Relaxed structures from a DFT study of gaseous TiO(OH)2; name: dihydroxooxotitanium

They can include metastable forms and fragments. An ion may have rearranged or come apart. Learned potentials proposed many of the starting structures.

The neutral form of TiO(OH)2 (2 H, 3 O and 1 Ti atoms, singlet), relaxed in ωB97X-D3(BJ):
6
pbc="F F F"
Ti -0.193 -0.004 -0.08
O -1.677 -0.008 -0.682
O 0.066 -0.674 1.606
H -0.536 -1.051 2.249
O 1.164 0.677 -1.107
H 1.176 1.06 -1.985

The cation of TiO(OH)2 (2 H, 3 O and 1 Ti atoms, charge +1, doublet), relaxed in ωB97X-D3(BJ):
6
pbc="F F F"
Ti 0.202 -0.574 0.046
O -1.114 -1.773 0.102
O 0.199 0.351 1.496
H 0.182 1.086 2.121
O 0.261 0.138 -1.518
H 0.27 0.772 -2.247

The anion of TiO(OH)2 (2 H, 3 O and 1 Ti atoms, charge -1, doublet), relaxed in ωB97X-D3(BJ):
6
pbc="F F F"
Ti -0.177 -0.003 -0.071
O -1.731 -0.003 -0.68
O 0.146 -0.713 1.694
H -0.577 -1.066 2.215
O 1.257 0.716 -1.143
H 1.082 1.069 -2.016
